Relaxed structures: Pm-3m TbHg(100) on Fm-3m SrO(100)

5 cells of TbHg(100) on 5 of SrO(100), with [01-2] along [01-3]; the film is strained by −1.5% and −1.5% in the plane and +1.8% along its normal. The learned potential PET-MAD placed the film on the substrate, for up to three pairs of terminations. DFT then relaxed up to 6 Å on each side of the interface, with the rest of the substrate held and the rest of the film rigid, and the same atoms of each slab alone.

The interface (20 Hg, 35 O, 35 Sr and 20 Tb atoms), relaxed in r2SCAN+rVV10:
110
Lattice="3.6408 7.2816 0 -7.2816 3.6408 0 0 0 44.8" pbc="T T F"
Sr 0 0 6.756
O -1.821 1.816 6.826
Sr -3.641 3.641 6.756
Sr 0 3.641 6.756
O -5.462 5.457 6.826
O -1.822 5.457 6.826
O 1.819 5.457 6.826
Sr -3.641 7.282 6.756
Sr 0 7.282 6.756
O -1.822 9.098 6.826
O -0.001 0.001 9.307
Sr -1.82 1.822 9.306
O -3.642 3.642 9.307
O -0.001 3.642 9.307
Sr -5.461 5.463 9.306
Sr -1.82 5.463 9.306
Sr 1.821 5.463 9.306
O -3.642 7.283 9.307
O -0.001 7.283 9.307
Sr -1.82 9.104 9.306
Sr 0 0 11.887
O -1.82 1.82 11.887
Sr -3.641 3.641 11.887
Sr 0 3.641 11.887
O -5.461 5.461 11.887
O -1.82 5.461 11.887
O 1.82 5.461 11.887
Sr -3.641 7.282 11.887
Sr 0 7.282 11.887
O -1.82 9.102 11.887
O 0 0 14.462
Sr -1.82 1.82 14.462
O -3.641 3.641 14.462
O 0 3.641 14.462
Sr -5.461 5.461 14.462
Sr -1.82 5.461 14.462
Sr 1.82 5.461 14.462
O -3.641 7.282 14.462
O 0 7.282 14.462
Sr -1.82 9.102 14.462
Sr 0 0 17.036
O -1.82 1.82 17.036
Sr -3.641 3.641 17.036
Sr 0 3.641 17.036
O -5.461 5.461 17.036
O -1.82 5.461 17.036
O 1.82 5.461 17.036
Sr -3.641 7.282 17.036
Sr 0 7.282 17.036
O -1.82 9.102 17.036
Sr -1.808 9.113 19.509
O -0.035 0.028 19.631
Sr -1.81 1.825 19.629
O -3.594 3.675 19.635
Sr -1.808 5.45 19.61
Sr 1.825 5.443 19.62
Sr -5.471 5.457 19.639
O -3.666 7.24 19.596
O 0.044 7.238 19.606
O 0 3.639 19.693
O -1.798 9.1 21.811
Sr -3.569 7.321 22.097
Sr -0.035 7.306 22.114
Sr -3.669 3.574 22.194
Sr -3.569 10.86 22.18
O -1.931 1.778 22.414
Sr -0.036 3.652 22.404
O -5.449 5.357 22.361
O 1.953 5.439 22.396
O -1.807 5.588 22.418
Tb -5.388 5.136 24.686
Tb 2.323 5.354 24.72
Tb -2.331 1.648 24.761
Tb -1.839 6.082 24.787
Hg -1.842 9.152 25.792
Tb -0.079 3.606 26.084
Hg -3.068 3.963 26.491
Hg -0.258 0.54 26.584
Hg 0.479 6.563 26.781
Hg -4.296 6.89 26.887
Tb -2.737 1.63 28.64
Tb -5.105 4.347 28.639
Tb -1.913 6.54 28.696
Tb -4.222 9.38 28.694
Tb 0.216 3.654 29.003
Hg -0.193 1.1 30.569
Hg -2.377 4.013 30.569
Hg 0.536 6.197 30.569
Hg -4.561 6.925 30.569
Hg -1.649 9.11 30.569
Tb -2.741 1.464 32.45
Tb 0.172 3.648 32.45
Tb -4.926 4.377 32.45
Tb -2.013 6.561 32.45
Tb -4.197 9.474 32.45
Hg -0.191 1.106 34.346
Hg -2.375 4.019 34.346
Hg 0.537 6.203 34.346
Hg -4.56 6.931 34.346
Hg -1.647 9.116 34.346
Tb -2.741 1.458 36.237
Tb 0.171 3.643 36.237
Tb -4.926 4.371 36.237
Tb -2.013 6.555 36.237
Tb -4.197 9.468 36.237
Hg -0.196 1.093 37.937
Hg -2.38 4.006 37.937
Hg 0.533 6.19 37.937
Hg -4.564 6.918 37.937
Hg -1.652 9.103 37.937

The strained slab of Pm-3m TbHg(100) alone (20 Hg and 20 Tb atoms), relaxed in r2SCAN+rVV10:
40
Lattice="3.6408 7.2816 0 -7.2816 3.6408 0 0 0 26.88" pbc="T T F"
Tb -2.626 1.47 7.148
Tb -4.814 4.381 7.145
Tb -1.897 6.568 7.142
Tb -4.088 9.478 7.147
Tb 0.286 3.654 7.15
Hg -0.078 1.103 8.746
Hg -2.266 4.021 8.741
Hg 0.647 6.204 8.747
Hg -4.444 6.928 8.743
Hg -1.537 9.114 8.742
Tb -2.628 1.47 10.716
Tb 0.285 3.652 10.716
Tb -4.812 4.38 10.717
Tb -1.9 6.565 10.717
Tb -4.084 9.477 10.716
Hg -0.079 1.104 12.541
Hg -2.264 4.016 12.541
Hg 0.649 6.201 12.541
Hg -4.448 6.929 12.541
Hg -1.536 9.113 12.541
Tb -2.628 1.468 14.422
Tb 0.285 3.652 14.422
Tb -4.812 4.38 14.422
Tb -1.9 6.565 14.422
Tb -4.084 9.477 14.422
Hg -0.078 1.11 16.318
Hg -2.262 4.022 16.318
Hg 0.651 6.207 16.318
Hg -4.447 6.935 16.318
Hg -1.534 9.12 16.318
Tb -2.628 1.462 18.209
Tb 0.285 3.646 18.209
Tb -4.812 4.375 18.209
Tb -1.9 6.559 18.209
Tb -4.084 9.472 18.209
Hg -0.082 1.097 19.909
Hg -2.267 4.01 19.909
Hg 0.646 6.194 19.909
Hg -4.451 6.922 19.909
Hg -1.539 9.107 19.909

The interface (20 Hg, 35 O, 35 Sr and 20 Tb atoms), relaxed in r2SCAN+rVV10:
110
Lattice="3.6408 7.2816 0 -7.2816 3.6408 0 0 0 44.8" pbc="T T F"
Sr 0 0 6.753
O -1.821 1.816 6.824
Sr -3.641 3.641 6.753
Sr 0 3.641 6.753
O -5.462 5.457 6.824
O -1.822 5.457 6.824
O 1.819 5.457 6.824
Sr -3.641 7.282 6.753
Sr 0 7.282 6.753
O -1.822 9.098 6.824
O -0.001 0.001 9.304
Sr -1.82 1.822 9.303
O -3.642 3.642 9.304
O -0.001 3.642 9.304
Sr -5.461 5.463 9.303
Sr -1.82 5.463 9.303
Sr 1.821 5.463 9.303
O -3.642 7.283 9.304
O -0.001 7.283 9.304
Sr -1.82 9.104 9.303
Sr 0 0 11.884
O -1.82 1.82 11.884
Sr -3.641 3.641 11.884
Sr 0 3.641 11.884
O -5.461 5.461 11.884
O -1.82 5.461 11.884
O 1.82 5.461 11.884
Sr -3.641 7.282 11.884
Sr 0 7.282 11.884
O -1.82 9.102 11.884
O 0 0 14.459
Sr -1.82 1.82 14.459
O -3.641 3.641 14.459
O 0 3.641 14.459
Sr -5.461 5.461 14.459
Sr -1.82 5.461 14.459
Sr 1.82 5.461 14.459
O -3.641 7.282 14.459
O 0 7.282 14.459
Sr -1.82 9.102 14.459
Sr 0 0 17.033
O -1.82 1.82 17.033
Sr -3.641 3.641 17.033
Sr 0 3.641 17.033
O -5.461 5.461 17.033
O -1.82 5.461 17.033
O 1.82 5.461 17.033
Sr -3.641 7.282 17.033
Sr 0 7.282 17.033
O -1.82 9.102 17.033
O -0.03 0.032 19.631
Sr -1.82 1.828 19.599
O -3.614 3.631 19.632
O -0.024 3.624 19.634
Sr -5.466 5.476 19.591
Sr -1.826 5.47 19.597
Sr 1.826 5.471 19.59
O -3.64 7.286 19.616
O 0.018 7.318 19.633
Sr -1.825 9.105 19.589
O -5.493 5.471 22.028
O 1.815 5.506 22.018
O -1.799 9.121 22.019
O -1.815 5.446 22.051
Sr 0.12 3.713 22.206
Sr -3.711 3.762 22.19
Sr -0.108 7.252 22.203
Sr -3.595 10.822 22.214
Sr -3.644 7.301 22.26
O -1.828 1.85 22.626
Tb -1.832 1.879 24.703
Hg -1.63 5.049 24.777
Hg -5.99 5.256 24.854
Hg 1.538 6.048 24.89
Hg -1.303 9.42 24.878
Hg -3.673 7.353 25.49
Tb 0.81 3.837 26.88
Tb -3.798 4.534 26.876
Tb -0.866 7.142 26.875
Tb -3.488 10.138 26.889
Hg -3.66 7.331 28.585
Hg -1.466 4.528 28.793
Hg -6.455 5.145 28.789
Hg 1.436 6.507 28.777
Hg -0.84 9.514 28.766
Tb -1.831 1.876 30.557
Tb 1.081 4.06 30.557
Tb -4.016 4.788 30.557
Tb -1.103 6.973 30.557
Tb -3.288 9.886 30.557
Hg 0.717 1.512 32.438
Hg -4.38 2.24 32.438
Hg -1.467 4.425 32.438
Hg 1.446 6.609 32.438
Hg -3.652 7.337 32.438
Tb -1.831 1.871 34.278
Tb 1.082 4.056 34.278
Tb -4.015 4.784 34.278
Tb -1.102 6.968 34.278
Tb -3.287 9.881 34.278
Hg 0.716 1.512 36.27
Hg -4.382 2.24 36.27
Hg -1.469 4.425 36.27
Hg 1.444 6.609 36.27
Hg -3.653 7.338 36.27
Tb -1.829 1.869 37.998
Tb 1.083 4.054 37.998
Tb -4.014 4.782 37.998
Tb -1.101 6.966 37.998
Tb -3.286 9.879 37.998

The strained slab of Pm-3m TbHg(100) alone (20 Hg and 20 Tb atoms), relaxed in r2SCAN+rVV10:
40
Lattice="3.6408 7.2816 0 -7.2816 3.6408 0 0 0 26.88" pbc="T T F"
Hg 0.693 1.616 6.976
Hg -4.401 2.342 6.975
Hg -1.487 4.524 6.975
Hg 1.425 6.711 6.976
Hg -3.673 7.443 6.975
Tb -1.854 1.978 8.703
Tb 1.062 4.163 8.703
Tb -4.036 4.892 8.698
Tb -1.124 7.074 8.7
Tb -3.307 9.989 8.702
Hg 0.697 1.618 10.591
Hg -4.402 2.347 10.59
Hg -1.489 4.531 10.591
Hg 1.425 6.714 10.591
Hg -3.672 7.444 10.59
Tb -1.852 1.982 12.463
Tb 1.061 4.166 12.463
Tb -4.036 4.894 12.463
Tb -1.124 7.079 12.463
Tb -3.308 9.991 12.463
Hg 0.697 1.617 14.344
Hg -4.4 2.346 14.344
Hg -1.488 4.53 14.344
Hg 1.425 6.715 14.344
Hg -3.672 7.443 14.344
Tb -1.851 1.977 16.184
Tb 1.062 4.161 16.184
Tb -4.036 4.889 16.184
Tb -1.123 7.074 16.184
Tb -3.308 9.986 16.184
Hg 0.695 1.618 18.175
Hg -4.402 2.346 18.175
Hg -1.49 4.531 18.175
Hg 1.423 6.715 18.175
Hg -3.674 7.443 18.175
Tb -1.85 1.975 19.903
Tb 1.063 4.16 19.903
Tb -4.035 4.888 19.903
Tb -1.122 7.072 19.903
Tb -3.306 9.985 19.903
